Relaxed structures from a DFT study of the Si vacancy at the C core of the basal 30° Shockley partial in SiC (P63mc)

They can include metastable forms and reference structures, such as a clean host or a free molecule. Learned potentials proposed many of the starting structures, and made any amorphous part.

The defect in the dipole's cell (C448Si447, charge -3, net moment 1 μB), relaxed in r2SCAN:
895
Lattice="19.1785 -20.1684 -0.681 18.2296 20.1684 0.7312 0 0 12.3107" pbc="T T T"
C 15.405 -0.341 0.028
Si 20.813 -2.2 0.133
C 17.266 -17.957 0.191
Si 20.838 -17.336 0.193
C 20.886 -15.443 0.249
C 20.895 -5.353 0.244
Si 19.099 -4.726 0.232
C 19.051 -2.834 0.159
C 24.432 -2.802 0.185
Si 15.459 -2.215 0.183
Si 26.207 -2.139 0.196
C 15.55 -15.433 0.289
Si 19.113 -14.811 0.262
C 19.14 -12.912 0.297
C 24.498 -12.927 0.315
Si 15.584 -12.282 0.331
Si 20.924 -12.291 0.295
C 15.588 -10.395 0.329
C 20.93 -10.397 0.304
Si 17.363 -9.762 0.306
Si 22.712 -9.764 0.324
C 17.352 -7.868 0.288
C 22.704 -7.861 0.317
Si 15.568 -7.234 0.305
Si 20.915 -7.243 0.285
C 15.541 -5.347 0.279
Si 13.748 -4.673 0.337
Si 24.472 -4.698 0.278
C 13.689 -2.775 0.316
C 10.54 -0.309 0.318
C 13.805 -12.9 0.371
C 10.258 -10.383 0.432
C 26.287 -10.41 0.382
Si 12.037 -9.757 0.382
Si 28.07 -9.78 0.446
C 12.034 -7.875 0.365
Si 10.259 -7.251 0.42
Si 26.284 -7.217 0.39
C 10.264 -5.382 0.427
C 26.28 -5.304 0.358
Si 10.341 -2.2 0.409
C 28.066 -7.864 0.473
Si 8.512 -4.733 0.509
Si 29.894 -4.705 0.541
C 31.671 -5.359 0.594
C 8.545 -2.84 0.565
C 29.938 -2.807 0.602
C 3.233 -2.84 0.668
Si 5.024 -2.211 0.655
Si 31.752 -2.194 0.688
C 5.112 -0.32 0.75
Si 8.781 0.292 0.729
C 31.876 -0.3 0.836
Si 3.35 0.313 0.775
Si 35.419 0.323 0.837
Si 30.141 0.346 0.911
C 3.43 2.202 0.871
Si 7.047 2.792 0.938
C 8.831 2.156 0.994
C 30.199 2.242 1.026
Si 33.737 2.846 0.962
C 7.083 4.69 0.994
Si 5.3 5.335 0.963
Si 7.111 7.849 1.039
Si 28.48 2.973 1.143
Si 10.692 5.251 1.108
Si 32.017 5.376 1.073
C 10.687 7.184 1.116
C 12.472 4.585 1.214
C 28.488 4.829 1.166
Si 26.709 5.423 1.243
C 26.708 7.301 1.234
Si 12.466 7.824 1.194
Si 28.489 7.912 1.177
C 12.462 9.734 1.208
Si 24.929 10.41 1.23
C 24.932 12.291 1.227
Si 12.471 12.912 1.243
C 24.996 2.252 1.316
Si 12.483 2.617 1.289
C 17.86 4.716 1.349
C 23.18 4.753 1.321
Si 16.064 5.321 1.314
Si 21.401 5.37 1.339
C 16.048 7.225 1.273
C 21.383 7.263 1.306
Si 17.821 7.863 1.297
Si 23.153 7.9 1.284
C 17.814 9.755 1.288
C 23.15 9.779 1.267
Si 14.244 10.373 1.255
Si 19.594 10.395 1.29
C 14.251 12.278 1.277
C 19.602 12.289 1.3
Si 17.826 12.909 1.306
Si 23.163 12.92 1.272
C 17.852 14.799 1.339
C 23.182 14.801 1.304
Si 16.081 15.433 1.337
Si 21.419 15.437 1.339
Si 25.073 0.352 1.436
C 14.306 2.087 1.397
C 19.702 2.212 1.422
Si 17.906 2.824 1.417
Si 23.22 2.864 1.37
C 16.131 17.329 1.399
Si 17.923 17.964 1.417
C 23.343 -0.298 1.525
Si 19.797 0.316 1.528
C 17.999 19.857 1.496
C 18.053 -0.326 1.563
Si 14.436 0.13 1.563
C 19.929 -17.96 1.717
Si 18.165 -17.329 1.738
C 16.385 -2.84 1.731
C 21.73 -2.824 1.695
Si 18.138 -2.211 1.683
Si 23.499 -2.182 1.689
C 18.213 -15.438 1.795
Si 16.445 -14.805 1.827
Si 21.79 -14.818 1.798
C 21.817 -12.915 1.832
Si 18.25 -12.287 1.839
C 18.257 -10.397 1.842
Si 20.035 -9.766 1.84
C 20.027 -7.87 1.826
Si 18.241 -7.246 1.819
C 18.221 -5.361 1.783
C 23.581 -5.336 1.819
Si 16.431 -4.726 1.796
Si 21.78 -4.718 1.776
C 27.206 -2.725 1.816
C 16.47 -12.91 1.861
Si 12.924 -12.268 1.919
Si 23.604 -12.297 1.852
C 12.926 -10.39 1.911
C 23.608 -10.397 1.868
Si 14.7 -9.76 1.872
Si 25.392 -9.766 1.911
C 14.693 -7.871 1.853
C 25.387 -7.852 1.918
Si 12.914 -7.241 1.891
Si 23.596 -7.233 1.86
C 12.9 -5.364 1.88
Si 27.19 -4.659 1.903
Si 9.367 -9.76 1.978
C 9.366 -7.884 1.963
Si 7.596 -7.255 2.023
Si 28.965 -7.233 2.029
C 7.608 -5.38 2.047
C 28.975 -5.325 2.048
Si 11.136 -4.714 1.953
C 11.109 -2.816 1.991
Si 12.822 -1.918 1.957
Si 5.85 -4.735 2.111
Si 7.687 -2.232 2.141
Si 29.051 -2.161 2.143
Si 32.58 -4.729 2.157
C 5.888 -2.846 2.174
C 32.63 -2.831 2.226
Si 2.357 -2.205 2.216
Si 34.43 -2.202 2.264
C 2.428 -0.313 2.29
C 7.829 -0.343 2.257
Si 0.672 0.32 2.313
Si 6.039 0.293 2.299
Si 27.634 0.551 2.347
C 34.516 -0.309 2.363
Si 32.76 0.331 2.401
C 6.12 2.182 2.447
Si 4.343 2.819 2.43
C 29.271 -0.295 2.455
C 32.841 2.219 2.496
C 4.39 4.715 2.487
Si 9.784 2.685 2.609
Si 31.091 2.862 2.567
C 9.793 4.62 2.623
C 31.123 4.752 2.618
Si 8.002 5.292 2.557
C 8.007 7.211 2.583
Si 9.793 7.827 2.646
C 27.617 2.369 2.706
Si 29.37 5.421 2.697
C 13.365 7.186 2.74
C 29.376 7.299 2.707
C 9.786 9.741 2.673
Si 11.567 10.376 2.737
C 11.602 1.995 2.837
Si 25.85 2.919 2.826
C 15.176 4.668 2.841
C 25.825 4.792 2.799
Si 13.372 5.259 2.762
Si 24.052 5.398 2.844
C 18.719 7.247 2.842
C 24.043 7.284 2.821
Si 15.142 7.837 2.796
Si 20.49 7.881 2.842
Si 25.818 7.91 2.779
C 15.138 9.739 2.799
C 20.485 9.768 2.828
C 25.816 9.784 2.761
Si 16.92 10.381 2.824
Si 22.262 10.406 2.81
C 11.568 12.288 2.767
C 16.928 12.281 2.839
C 22.268 12.294 2.812
Si 15.15 12.906 2.826
Si 20.496 12.916 2.839
C 22.354 2.229 2.928
Si 15.211 2.759 2.917
Si 20.572 2.843 2.947
C 20.524 4.733 2.888
Si 18.739 5.351 2.88
C 15.176 14.799 2.859
C 20.519 14.802 2.871
Si 18.752 15.435 2.887
C 18.798 17.328 2.945
C 26.052 -0.248 2.991
Si 22.443 0.334 3.043
C 17.032 2.192 2.962
C 15.434 -0.353 3.148
C 20.7 -0.313 3.088
Si 17.151 0.301 3.085
C 19.051 -2.835 3.238
Si 20.811 -2.2 3.212
C 17.266 -17.957 3.267
Si 20.832 -17.333 3.27
C 20.884 -15.441 3.327
Si 19.111 -14.81 3.339
C 20.896 -5.354 3.322
Si 19.101 -4.728 3.31
C 24.447 -2.789 3.262
Si 15.499 -2.226 3.279
Si 26.235 -2.119 3.28
Si 11.676 0.017 3.297
C 15.55 -15.432 3.365
C 13.806 -12.9 3.448
C 19.139 -12.911 3.374
C 24.497 -12.925 3.392
Si 15.585 -12.284 3.407
Si 20.923 -12.291 3.372
C 15.591 -10.399 3.404
C 20.93 -10.397 3.381
Si 17.366 -9.766 3.383
Si 22.712 -9.765 3.401
C 12.035 -7.884 3.439
C 17.36 -7.874 3.364
C 22.704 -7.863 3.395
Si 15.578 -7.247 3.381
Si 20.915 -7.244 3.363
C 15.561 -5.365 3.354
C 26.282 -5.303 3.433
Si 13.777 -4.72 3.388
Si 24.478 -4.692 3.356
C 13.757 -2.836 3.371
C 10.256 -10.384 3.508
C 26.286 -10.409 3.459
Si 12.037 -9.763 3.457
Si 28.07 -9.779 3.522
C 28.066 -7.863 3.549
Si 10.256 -7.268 3.489
Si 26.284 -7.217 3.466
C 10.253 -5.405 3.496
Si 8.484 -4.775 3.595
Si 29.893 -4.706 3.623
Si 10.237 -2.298 3.627
C 31.671 -5.359 3.672
C 8.474 -2.913 3.668
C 3.222 -2.843 3.741
C 29.934 -2.809 3.692
Si 5.008 -2.214 3.729
Si 31.748 -2.189 3.773
C 5.079 -0.322 3.805
Si 3.329 0.314 3.838
C 31.857 -0.297 3.933
Si 8.579 0.255 3.916
Si 35.42 0.323 3.912
C 3.421 2.204 3.947
Si 30.102 0.353 4.005
Si 7.034 2.797 4.026
Si 33.738 2.847 4.038
Si 5.297 5.338 4.042
C 8.806 2.136 4.09
C 30.202 2.24 4.11
C 7.077 4.693 4.074
Si 7.111 7.851 4.116
Si 28.474 2.929 4.23
C 28.483 4.805 4.247
Si 10.694 5.266 4.186
Si 32.018 5.376 4.15
C 10.687 7.192 4.194
C 10.164 -0.525 4.32
C 12.488 4.634 4.297
Si 26.711 5.417 4.32
C 16.045 7.223 4.345
C 26.709 7.298 4.312
Si 12.468 7.824 4.265
Si 28.488 7.912 4.254
C 12.463 9.734 4.283
C 23.15 9.779 4.343
Si 14.245 10.373 4.331
Si 24.928 10.409 4.306
C 24.932 12.29 4.301
Si 12.471 12.912 4.32
Si 23.162 12.917 4.347
C 24.995 2.261 4.39
Si 12.517 2.71 4.368
Si 23.221 2.865 4.445
C 17.859 4.715 4.424
C 23.179 4.754 4.398
Si 16.061 5.318 4.382
Si 21.4 5.37 4.416
C 21.382 7.263 4.384
Si 17.82 7.862 4.373
Si 23.153 7.899 4.361
C 17.814 9.755 4.365
Si 19.594 10.394 4.367
C 14.251 12.278 4.354
C 19.602 12.288 4.376
Si 17.826 12.909 4.383
C 17.852 14.799 4.415
C 23.178 14.797 4.377
Si 16.081 15.433 4.414
Si 21.415 15.435 4.415
Si 25.11 0.369 4.498
C 14.351 2.159 4.477
C 19.702 2.212 4.5
Si 17.906 2.824 4.492
C 16.131 17.328 4.475
Si 17.922 17.964 4.493
C 23.36 -0.289 4.587
Si 19.8 0.316 4.612
C 17.998 19.857 4.569
C 18.061 -0.324 4.652
Si 14.521 0.269 4.651
C 19.925 -17.959 4.795
Si 18.162 -17.329 4.815
C 16.404 -2.851 4.823
C 21.733 -2.82 4.771
Si 18.15 -2.211 4.768
Si 23.503 -2.175 4.762
C 12.839 -0.392 4.777
C 18.212 -15.437 4.873
Si 16.444 -14.805 4.905
Si 21.785 -14.813 4.876
C 16.469 -12.91 4.939
C 21.815 -12.912 4.91
Si 18.25 -12.288 4.918
Si 23.604 -12.297 4.93
C 18.257 -10.399 4.92
C 23.608 -10.397 4.947
Si 14.706 -9.771 4.95
Si 20.036 -9.767 4.918
C 14.706 -7.889 4.93
C 20.03 -7.872 4.904
Si 18.245 -7.251 4.897
Si 23.596 -7.232 4.936
C 18.227 -5.366 4.863
C 23.582 -5.336 4.894
Si 16.439 -4.736 4.878
Si 21.781 -4.717 4.853
C 27.197 -2.735 4.897
Si 12.883 -2.268 4.918
Si 12.925 -12.27 4.997
C 12.928 -10.393 4.989
Si 25.392 -9.765 4.989
C 9.365 -7.89 5.042
C 25.387 -7.85 4.995
Si 12.931 -7.273 4.967
C 12.932 -5.412 4.952
Si 11.155 -4.828 5.027
Si 27.188 -4.662 4.981
C 11.171 -3.007 5.044
Si 9.366 -9.764 5.056
Si 7.591 -7.268 5.106
Si 28.965 -7.234 5.107
C 7.592 -5.401 5.134
C 28.973 -5.328 5.127
Si 5.833 -4.748 5.191
Si 32.582 -4.73 5.234
Si 7.608 -2.241 5.224
Si 29.022 -2.149 5.222
C 5.841 -2.866 5.256
C 32.635 -2.834 5.301
Si 2.351 -2.206 5.294
Si 34.434 -2.203 5.341
C 7.598 -0.355 5.361
C 2.419 -0.312 5.366
C 34.526 -0.309 5.439
Si 0.665 0.32 5.39
Si 5.92 0.302 5.394
C 29.159 -0.265 5.516
Si 32.773 0.332 5.47
C 6.09 2.19 5.526
Si 4.327 2.83 5.51
C 32.846 2.22 5.573
Si 31.096 2.865 5.642
C 4.382 4.722 5.564
Si 8 5.299 5.634
Si 9.789 2.716 5.685
C 9.789 4.641 5.697
C 31.125 4.754 5.694
C 8.005 7.217 5.66
Si 9.791 7.835 5.723
C 27.588 2.373 5.78
Si 13.382 5.295 5.846
Si 29.372 5.422 5.766
C 13.369 7.208 5.819
C 29.376 7.3 5.782
C 9.786 9.746 5.75
C 25.815 9.782 5.838
Si 11.569 10.377 5.814
C 11.569 12.288 5.844
C 11.628 2.136 5.923
Si 25.835 2.93 5.9
C 15.183 4.696 5.927
C 25.819 4.799 5.879
Si 24.048 5.401 5.922
C 18.717 7.248 5.92
C 24.04 7.285 5.898
Si 15.147 7.844 5.873
Si 20.49 7.881 5.92
Si 25.817 7.908 5.856
C 15.141 9.743 5.876
C 20.484 9.768 5.905
Si 16.922 10.383 5.901
Si 22.262 10.405 5.887
C 16.93 12.282 5.917
C 22.269 12.292 5.89
Si 15.152 12.906 5.904
Si 20.496 12.915 5.916
C 15.178 14.799 5.937
C 20.517 14.8 5.948
C 10.224 -0.532 5.984
C 25.947 -0.287 6.046
C 17.036 2.199 6.045
C 22.357 2.229 6.006
Si 15.227 2.802 6.006
Si 20.572 2.843 6.025
C 20.523 4.733 5.966
Si 18.737 5.351 5.958
Si 18.75 15.434 5.965
C 18.793 17.328 6.022
Si 22.454 0.335 6.116
Si 27.589 0.555 6.143
C 15.418 -0.338 6.227
C 20.707 -0.312 6.169
Si 11.863 0.247 6.204
Si 17.15 0.303 6.174
C 17.266 -17.957 6.346
Si 20.826 -17.33 6.349
C 19.055 -2.833 6.323
C 24.431 -2.802 6.341
Si 20.815 -2.2 6.293
C 15.55 -15.433 6.444
C 20.881 -15.438 6.405
Si 19.109 -14.808 6.417
C 17.364 -7.879 6.443
Si 20.916 -7.244 6.441
C 15.57 -5.378 6.435
C 20.897 -5.354 6.401
Si 19.102 -4.727 6.39
Si 24.472 -4.698 6.434
Si 15.5 -2.222 6.353
Si 26.207 -2.139 6.351
C 13.804 -12.901 6.527
C 19.138 -12.91 6.452
C 24.499 -12.927 6.47
Si 15.584 -12.286 6.487
Si 20.923 -12.29 6.451
C 15.592 -10.402 6.485
C 20.93 -10.396 6.46
C 26.286 -10.407 6.536
Si 12.038 -9.767 6.537
Si 17.368 -9.77 6.462
Si 22.712 -9.764 6.479
C 12.037 -7.889 6.52
C 22.705 -7.862 6.473
Si 15.584 -7.257 6.46
Si 26.284 -7.216 6.545
C 26.28 -5.303 6.513
Si 13.788 -4.757 6.479
C 13.766 -2.878 6.454
Si 10.262 -2.329 6.535
C 10.256 -10.386 6.587
Si 28.07 -9.777 6.601
C 28.066 -7.862 6.628
Si 10.253 -7.284 6.575
C 10.249 -5.427 6.579
C 31.672 -5.359 6.749
Si 8.484 -4.777 6.664
Si 29.895 -4.705 6.696
C 8.485 -2.906 6.716
C 3.208 -2.847 6.823
C 29.938 -2.806 6.757
Si 4.987 -2.216 6.813
Si 31.753 -2.194 6.843
C 5.022 -0.324 6.905
Si 8.672 0.211 6.853
Si 3.299 0.317 6.93
C 31.878 -0.3 6.991
Si 35.42 0.323 6.993
C 3.41 2.208 7.027
Si 30.142 0.346 7.066
C 8.834 2.107 7.15
Si 7.044 2.776 7.094
Si 33.737 2.846 7.118
C 7.083 4.682 7.148
Si 5.299 5.333 7.118
C 30.2 2.242 7.182
Si 32.017 5.375 7.229
Si 7.109 7.854 7.193
Si 28.48 2.973 7.299
C 28.488 4.829 7.321
Si 10.691 5.285 7.264
C 10.686 7.205 7.271
Si 12.469 7.833 7.347
Si 28.488 7.91 7.332
C 12.495 4.682 7.384
Si 26.709 5.422 7.398
C 16.047 7.234 7.427
C 26.707 7.3 7.39
Si 23.152 7.898 7.439
C 12.464 9.74 7.362
C 17.816 9.758 7.443
C 23.148 9.777 7.422
Si 14.247 10.376 7.409
Si 19.595 10.396 7.446
Si 24.927 10.405 7.386
C 14.252 12.28 7.432
C 24.929 12.283 7.384
Si 12.472 12.913 7.398
Si 23.16 12.913 7.428
C 24.996 2.253 7.471
Si 12.522 2.784 7.46
Si 23.22 2.865 7.526
C 17.859 4.719 7.505
C 23.178 4.753 7.477
Si 16.066 5.334 7.467
Si 21.399 5.37 7.494
C 21.381 7.263 7.462
Si 17.822 7.866 7.452
C 19.603 12.289 7.455
Si 17.827 12.91 7.462
C 17.852 14.8 7.495
C 23.172 14.791 7.46
Si 16.081 15.433 7.492
Si 21.41 15.432 7.495
Si 25.074 0.352 7.592
C 14.344 2.186 7.553
C 19.701 2.213 7.58
Si 17.908 2.827 7.574
C 16.13 17.329 7.554
Si 17.923 17.964 7.573
C 18.044 -0.321 7.739
C 23.344 -0.298 7.682
Si 14.472 0.29 7.728
Si 19.795 0.317 7.693
C 18 19.858 7.653
Si 18.142 -2.208 7.85
Si 23.5 -2.182 7.845
C 12.743 -0.355 7.802
C 19.926 -17.958 7.875
Si 18.163 -17.328 7.895
C 18.223 -5.362 7.942
Si 21.78 -4.718 7.933
C 16.389 -2.839 7.905
C 21.732 -2.823 7.853
C 18.212 -15.437 7.951
Si 16.444 -14.805 7.984
Si 21.787 -14.815 7.953
C 16.47 -12.91 8.018
C 21.815 -12.913 7.988
Si 18.25 -12.288 7.997
Si 23.604 -12.298 8.007
C 18.257 -10.399 8.001
C 23.608 -10.397 8.024
Si 14.703 -9.768 8.029
Si 20.036 -9.767 7.997
C 14.7 -7.883 8.008
C 20.028 -7.87 7.983
Si 12.922 -7.262 8.049
Si 18.243 -7.248 7.976
Si 23.596 -7.232 8.016
C 12.916 -5.391 8.038
C 23.582 -5.336 7.976
Si 16.434 -4.73 7.959
C 27.206 -2.724 7.971
Si 12.84 -2.234 7.965
Si 12.924 -12.27 8.077
C 12.927 -10.392 8.07
Si 9.366 -9.765 8.137
Si 25.392 -9.765 8.067
C 9.364 -7.893 8.126
C 25.387 -7.851 8.074
Si 11.138 -4.781 8.091
Si 27.19 -4.658 8.058
C 11.123 -2.924 8.073
Si 7.592 -7.266 8.184
Si 28.965 -7.232 8.185
C 7.596 -5.398 8.209
C 28.975 -5.325 8.204
Si 5.838 -4.744 8.266
Si 32.581 -4.729 8.312
C 5.857 -2.86 8.323
Si 7.639 -2.236 8.285
Si 29.051 -2.161 8.298
C 32.63 -2.831 8.381
Si 2.352 -2.206 8.378
Si 34.431 -2.203 8.421
C 7.675 -0.356 8.367
Si 5.963 0.294 8.436
C 2.419 -0.313 8.463
C 34.518 -0.309 8.521
Si 0.667 0.32 8.477
Si 27.635 0.551 8.503
C 29.272 -0.295 8.61
Si 32.761 0.331 8.557
C 6.099 2.184 8.596
Si 4.333 2.825 8.582
C 4.385 4.719 8.641
C 32.842 2.219 8.652
Si 9.782 2.716 8.748
Si 31.092 2.862 8.723
Si 7.998 5.301 8.708
C 8.004 7.219 8.736
C 9.785 4.646 8.767
C 31.123 4.752 8.774
Si 9.79 7.838 8.801
C 9.785 9.748 8.829
C 27.617 2.369 8.862
Si 13.383 5.308 8.936
Si 29.37 5.42 8.853
C 13.369 7.216 8.904
C 29.376 7.299 8.864
Si 25.817 7.908 8.935
C 25.815 9.781 8.918
Si 11.569 10.378 8.894
C 11.569 12.29 8.922
C 11.616 2.165 8.978
Si 25.85 2.919 8.981
C 15.183 4.704 9.008
C 20.522 4.734 9.045
C 25.824 4.793 8.955
Si 18.737 5.353 9.038
Si 24.052 5.398 9
C 18.717 7.249 8.999
C 24.042 7.283 8.976
Si 15.148 7.849 8.956
Si 20.49 7.881 8.998
C 15.142 9.746 8.955
C 20.484 9.768 8.984
Si 16.922 10.385 8.98
Si 22.262 10.405 8.967
C 16.93 12.283 8.995
C 22.269 12.292 8.971
Si 15.151 12.907 8.982
Si 20.497 12.915 8.997
C 15.177 14.8 9.015
C 20.518 14.8 9.03
Si 18.751 15.434 9.045
C 26.054 -0.248 9.146
C 17.029 2.203 9.124
C 22.353 2.23 9.084
Si 15.225 2.812 9.089
Si 20.57 2.845 9.104
C 18.794 17.327 9.104
C 20.701 -0.312 9.245
Si 22.444 0.334 9.2
C 15.35 -0.32 9.313
Si 11.754 0.276 9.262
Si 17.116 0.308 9.258
C 17.266 -17.957 9.424
Si 20.835 -17.334 9.427
C 19.051 -2.834 9.399
C 24.449 -2.789 9.418
Si 15.469 -2.204 9.433
Si 20.811 -2.2 9.37
Si 26.236 -2.119 9.436
C 10.185 -0.489 9.384
C 15.55 -15.432 9.522
C 20.885 -15.441 9.482
Si 19.112 -14.811 9.495
C 19.14 -12.912 9.531
C 24.498 -12.926 9.548
Si 20.924 -12.291 9.529
C 20.93 -10.397 9.538
Si 17.365 -9.765 9.54
C 17.357 -7.872 9.521
Si 15.574 -7.245 9.538
Si 20.915 -7.244 9.52
C 15.552 -5.361 9.511
C 20.895 -5.354 9.479
Si 19.099 -4.727 9.469
Si 24.479 -4.692 9.511
C 13.717 -2.813 9.532
C 13.806 -12.9 9.605
Si 15.584 -12.284 9.565
C 15.59 -10.398 9.564
C 26.286 -10.408 9.615
Si 12.037 -9.76 9.616
Si 22.712 -9.765 9.557
C 12.035 -7.88 9.6
C 22.704 -7.863 9.551
Si 26.285 -7.217 9.622
C 26.282 -5.303 9.589
Si 13.766 -4.717 9.565
Si 10.235 -2.253 9.606
C 10.257 -10.383 9.667
Si 28.07 -9.778 9.679
C 28.066 -7.863 9.706
Si 10.255 -7.264 9.651
C 10.253 -5.399 9.652
Si 8.486 -4.762 9.739
C 31.671 -5.359 9.827
Si 29.893 -4.706 9.779
C 8.481 -2.9 9.789
C 29.934 -2.809 9.847
C 3.227 -2.842 9.902
Si 5.016 -2.214 9.89
Si 31.747 -2.189 9.928
Si 8.664 0.24 9.913
C 5.094 -0.323 9.986
Si 3.34 0.313 10.011
C 31.857 -0.297 10.088
Si 35.421 0.323 10.071
C 3.425 2.203 10.105
Si 30.102 0.353 10.161
C 8.814 2.131 10.213
Si 7.041 2.788 10.163
Si 33.738 2.846 10.195
C 7.079 4.69 10.223
Si 5.299 5.336 10.195
C 30.202 2.24 10.266
Si 10.689 5.281 10.338
Si 32.018 5.376 10.307
C 10.685 7.201 10.348
Si 7.109 7.852 10.271
Si 28.474 2.93 10.386
C 28.483 4.805 10.403
Si 12.468 7.832 10.43
Si 28.488 7.913 10.411
C 12.463 9.739 10.442
C 24.995 2.262 10.546
Si 12.509 2.762 10.522
C 12.485 4.666 10.467
Si 26.712 5.417 10.476
C 16.047 7.23 10.508
C 21.382 7.264 10.539
C 26.709 7.298 10.468
Si 17.821 7.865 10.531
Si 23.153 7.899 10.517
C 17.815 9.757 10.521
C 23.15 9.779 10.5
Si 14.246 10.376 10.488
Si 19.594 10.395 10.524
Si 24.929 10.41 10.466
C 14.252 12.28 10.51
C 19.602 12.289 10.534
C 24.932 12.29 10.465
Si 12.471 12.913 10.477
Si 17.827 12.91 10.54
Si 23.163 12.918 10.507
C 23.18 14.798 10.54
C 14.336 2.199 10.631
Si 23.221 2.866 10.601
C 17.858 4.719 10.584
C 23.179 4.754 10.554
Si 16.063 5.328 10.552
Si 21.4 5.371 10.572
C 17.852 14.799 10.573
Si 16.081 15.433 10.571
Si 21.417 15.436 10.573
C 16.131 17.328 10.632
C 23.362 -0.29 10.741
Si 25.111 0.369 10.653
C 19.699 2.213 10.658
Si 17.903 2.828 10.655
Si 17.923 17.964 10.652
C 18 19.857 10.733
C 18.047 -0.322 10.801
Si 14.41 0.317 10.846
Si 19.793 0.317 10.763
C 21.735 -2.821 10.926
Si 18.134 -2.209 10.921
Si 23.504 -2.175 10.917
C 19.931 -17.96 10.953
Si 18.166 -17.33 10.972
C 18.214 -15.439 11.029
Si 21.79 -14.817 11.031
C 18.217 -5.361 11.018
C 23.583 -5.336 11.049
Si 16.425 -4.726 11.034
Si 21.782 -4.717 11.009
C 16.379 -2.842 10.968
C 12.601 -0.237 11.005
Si 16.445 -14.805 11.062
C 16.47 -12.909 11.096
C 21.817 -12.915 11.065
Si 18.25 -12.287 11.074
Si 23.605 -12.298 11.085
C 12.926 -10.388 11.147
C 18.256 -10.396 11.078
C 23.608 -10.397 11.102
Si 14.701 -9.76 11.107
Si 20.035 -9.766 11.074
Si 25.393 -9.766 11.145
C 14.695 -7.873 11.086
C 20.026 -7.87 11.06
Si 12.919 -7.243 11.128
Si 18.239 -7.246 11.054
Si 23.596 -7.232 11.092
C 12.907 -5.367 11.119
Si 27.188 -4.662 11.136
C 27.197 -2.735 11.052
Si 12.798 -2.166 11.086
Si 12.925 -12.267 11.153
Si 9.368 -9.757 11.214
C 9.368 -7.879 11.204
C 25.387 -7.851 11.151
Si 11.132 -4.752 11.174
C 11.103 -2.897 11.156
Si 7.597 -7.253 11.265
Si 28.964 -7.234 11.263
C 7.609 -5.38 11.294
C 28.973 -5.329 11.282
Si 5.85 -4.736 11.346
Si 32.582 -4.73 11.389
C 5.883 -2.849 11.409
Si 7.673 -2.222 11.366
Si 29.022 -2.149 11.377
C 32.635 -2.834 11.457
Si 2.361 -2.206 11.454
Si 34.433 -2.203 11.497
C 2.437 -0.313 11.535
C 7.783 -0.341 11.492
Si 6.031 0.295 11.538
C 34.524 -0.309 11.595
Si 0.676 0.319 11.552
Si 32.772 0.332 11.626
C 29.159 -0.265 11.671
C 6.118 2.185 11.678
C 32.845 2.22 11.729
Si 4.345 2.821 11.662
C 4.39 4.716 11.719
Si 9.767 2.712 11.803
Si 31.095 2.865 11.797
C 9.79 4.634 11.842
Si 7.998 5.297 11.785
C 8.006 7.214 11.814
C 27.588 2.373 11.935
C 31.125 4.754 11.85
Si 29.372 5.423 11.922
C 29.377 7.3 11.938
Si 9.791 7.83 11.881
C 9.786 9.743 11.908
C 11.56 0.407 11.977
C 11.571 1.989 11.995
C 25.819 4.8 12.034
Si 13.375 5.279 12.019
C 13.367 7.199 11.984
Si 15.144 7.842 12.036
Si 25.818 7.91 12.012
C 15.139 9.742 12.033
C 25.817 9.785 11.995
Si 11.568 10.377 11.972
Si 22.263 10.406 12.044
C 11.568 12.289 12
C 22.269 12.294 12.048
Si 25.836 2.93 12.056
C 15.178 4.684 12.094
C 20.525 4.733 12.122
Si 18.739 5.352 12.115
Si 24.049 5.402 12.077
C 18.719 7.249 12.076
C 24.041 7.286 12.054
Si 20.491 7.882 12.076
C 20.485 9.768 12.061
Si 16.921 10.383 12.058
C 16.929 12.281 12.073
Si 15.151 12.906 12.06
Si 20.497 12.916 12.074
C 15.177 14.798 12.093
C 20.52 14.802 12.107
Si 18.753 15.435 12.122
C 25.947 -0.287 12.201
C 17.026 2.198 12.202
C 22.357 2.229 12.161
Si 15.21 2.781 12.18
Si 20.572 2.843 12.181
C 18.8 17.329 12.181
C 20.707 -0.313 12.317
Si 17.13 0.304 12.32
Si 22.454 0.334 12.267
Si 27.589 0.554 12.298
